Relaxed structures from a DFT study of these cases:
- Fe on In's site with added H near the interface of amorphous Al2O3 on bixbyite In2O3(001)
- Fe on In's site near the interface of amorphous Al2O3 on bixbyite In2O3(001)

They can include metastable forms and reference structures, such as a clean host or a free molecule. Learned potentials proposed many of the starting structures, and made any amorphous part.

A periodic cell (Al44FeHIn47O138, charge -1, net moment 3 μB), relaxed in HSE06:
231
Lattice="10.1571 0 0 0 10.1571 0 0 0 26.5713" pbc="T T T"
O 6.443 3.999 0.158
O 1.937 4.488 0.248
O 3.867 9.484 0.348
In 2.669 7.78 0.962
In 7.863 2.688 1.125
In 0.084 4.946 1.099
In 0.206 9.841 1.085
In 2.708 2.791 1.246
In 7.616 7.757 1.157
In 5.284 0.569 1.252
In 5.359 5.437 1.28
O 9.304 1.244 2.095
O 1.188 6.436 2.142
O 6.311 9.093 2.128
O 4.188 4.043 2.236
O 4.004 6.794 2.321
O 1.71 9.171 2.41
O 3.657 1.34 2.545
O 8.732 4.135 2.482
O 6.799 6.346 2.53
O 9.074 8.663 2.478
O 6.492 1.731 2.621
O 1.361 3.64 2.673
In 7.818 0.125 3.336
In 2.649 5.249 3.325
In 9.974 2.68 3.689
In 0.475 7.76 3.668
In 5.518 7.767 3.677
In 4.909 2.679 3.768
In 2.661 0.157 3.999
In 7.79 5.226 4.074
O 1.348 1.709 4.831
O 6.437 3.682 4.822
O 9.103 6.808 4.839
O 3.999 8.727 4.757
O 8.743 1.278 4.865
O 3.65 4.136 4.91
O 1.723 6.36 4.883
O 6.783 9.191 4.859
O 6.318 6.439 5.242
O 1.25 9.114 5.21
O 4.093 1.338 5.277
O 9.203 4.038 5.265
In 0.157 0.51 6.223
In 2.681 2.707 6.239
In 7.768 2.692 6.225
In 5.202 4.902 6.241
In 0.161 5.584 6.243
In 2.679 7.776 6.221
In 7.742 7.777 6.228
In 5.221 9.969 6.215
O 6.331 1.362 7.187
O 1.268 4.055 7.219
O 4.095 6.437 7.215
O 9.172 9.136 7.162
O 6.779 4.116 7.542
O 1.71 1.285 7.591
O 9.113 1.736 7.64
O 8.746 6.376 7.635
O 6.411 8.756 7.635
O 3.647 9.203 7.551
O 4.016 3.667 7.684
O 1.343 6.824 7.651
In 7.747 0.188 8.405
In 2.673 5.237 8.47
In 9.976 7.857 8.713
In 0.489 2.717 8.777
In 5.557 2.698 8.777
In 4.879 7.786 8.756
In 2.683 0.167 9.108
In 7.757 5.192 9.069
O 6.486 6.805 9.83
O 4.011 1.727 9.94
O 9.1 3.713 9.854
O 1.335 8.764 9.902
O 8.722 9.236 9.927
O 6.792 1.299 9.951
O 1.7 4.111 10.005
O 3.671 6.384 9.974
O 6.36 4.062 10.303
O 4.1 9.146 10.323
O 1.248 1.36 10.358
O 9.347 6.584 10.451
H 10.067 6.715 11.108
In 5.193 0.552 11.328
In 2.673 2.682 11.349
In 7.802 2.734 11.287
Fe 0.2 4.613 11.344
In 5.258 5.601 11.288
In 2.692 7.816 11.308
In 7.679 7.859 11.277
In 0.12 10.01 11.31
O 4.14 4.036 12.169
O 6.271 9.16 12.247
O 1.194 6.428 12.305
O 9.173 1.368 12.389
O 6.428 1.828 12.641
O 8.792 4.117 12.636
O 6.802 6.387 12.593
O 9.091 8.774 12.634
O 4.022 6.868 12.697
O 1.679 9.192 12.668
O 1.403 3.608 12.811
O 3.633 1.304 12.856
In 7.673 0.146 13.439
In 2.702 5.264 13.357
In 4.919 2.749 13.849
In 0.4 7.732 13.785
In 9.997 2.732 13.915
In 5.512 7.745 13.934
In 7.896 5.311 14.117
In 2.566 0.061 14.277
O 3.847 4.294 14.803
O 8.922 6.982 14.861
O 6.982 8.959 14.877
O 4.163 9.049 14.999
O 1.056 1.392 15.085
O 6.719 3.576 15.08
O 8.674 1.121 15.214
O 5.796 1.254 15.215
O 6.145 6.16 15.245
O 2.108 6.272 15.239
O 9.335 4.154 15.341
O 1.105 8.883 15.442
Al 7.252 2.01 15.787
Al 7.994 8.059 15.939
Al 4.778 0.141 16.088
Al 10.137 0.163 16.089
Al 6.02 4.746 16.232
O 3.341 1.161 16.265
Al 3.048 4.935 16.266
O 1.604 3.86 16.416
Al 1.656 7.306 16.649
Al 1.911 2.078 16.718
Al 0.057 4.771 16.711
O 9.135 9.049 16.916
O 4.63 4.097 17.115
O 0.105 6.5 17.199
O 7.447 4.881 17.392
O 7.06 7.611 17.362
O 0.632 1.065 17.529
O 7.301 2.061 17.559
O 2.851 6.128 17.622
O 5.569 9.899 17.589
O 1.457 8.494 18.024
O 9.758 3.935 18.308
Al 7.99 3.483 18.4
Al 7.582 6.323 18.398
Al 9.86 8.128 18.352
O 2.449 2.766 18.464
Al 4.167 3.2 18.548
Al 5.851 8.299 18.576
Al 6.509 0.816 18.717
O 4.14 7.993 18.976
Al 0.757 0.696 19.265
Al 1.091 3.581 19.338
Al 2.596 8.708 19.347
O 5.009 1.817 19.38
Al 3.349 6.215 19.382
O 6.206 6.595 19.401
O 8.895 6.951 19.446
O 4.284 4.565 19.647
O 6.815 9.409 19.598
O 9.737 9.53 19.602
O 6.934 3.904 19.72
O 2.455 0.259 19.762
O 7.715 1.44 20.049
O 0.296 2.186 20.153
O 1.876 4.879 20.228
O 2.111 7.32 20.297
Al 5.94 5.312 20.59
Al 8.237 9.829 20.655
Al 3.928 1.017 20.772
Al 6.482 2.568 20.913
O 4.282 6.259 21.208
Al 8.563 6.78 21.249
Al 3.686 4.245 21.403
Al 9.249 2.26 21.542
O 3.095 2.48 21.501
Al 1.665 6.16 21.632
O 5.528 1.23 21.734
O 7.307 5.673 21.726
O 5.444 3.947 21.779
O 7.896 8.369 21.792
O 3.736 9.5 21.773
O 9.179 0.533 22.009
O 10.053 6.115 21.988
O 7.75 2.943 22.106
Al 3.985 7.718 22.19
O 0.137 3.389 22.474
O 2.481 4.676 22.662
Al 1.815 2.863 22.798
O 1.497 0.978 22.94
O 2.398 7.353 22.857
Al 6.94 4.24 23.084
Al 2.939 0.003 23.203
Al 6.94 8.307 23.337
Al 0.009 0.09 23.403
Al 9.966 4.953 23.391
Al 5.731 1.199 23.479
O 5.224 7.741 23.473
O 0.116 8.586 23.955
O 6.904 10.034 23.975
O 4.112 0.926 24.122
O 6.159 2.742 24.166
O 8.436 4.694 24.155
O 6.132 5.399 24.165
O 7.954 7.406 24.433
O 0.865 5.876 24.542
Al 1.762 7.708 24.542
O 1.631 3.166 24.573
O 2.504 9.356 24.652
O 9.491 1.069 24.775
Al 4.83 6.344 24.896
Al 2.32 4.873 25.148
Al 7.497 5.832 25.244
O 4.1 4.58 25.269
Al 7.93 0.36 25.377
O 3.138 6.807 25.445
Al 9.456 7.794 25.4
Al 0.468 2.268 25.578
Al 5.26 3.272 25.582
Al 3.226 0.483 25.753
O 6.024 6.716 26.285
O 0.889 8.078 26.317
O 8.622 9.163 26.314
O 4.213 2.011 26.431
O 1.591 1.183 26.519
O 6.941 1.172 26.515
O 8.792 6.359 26.533
O 9.575 3.228 26.56
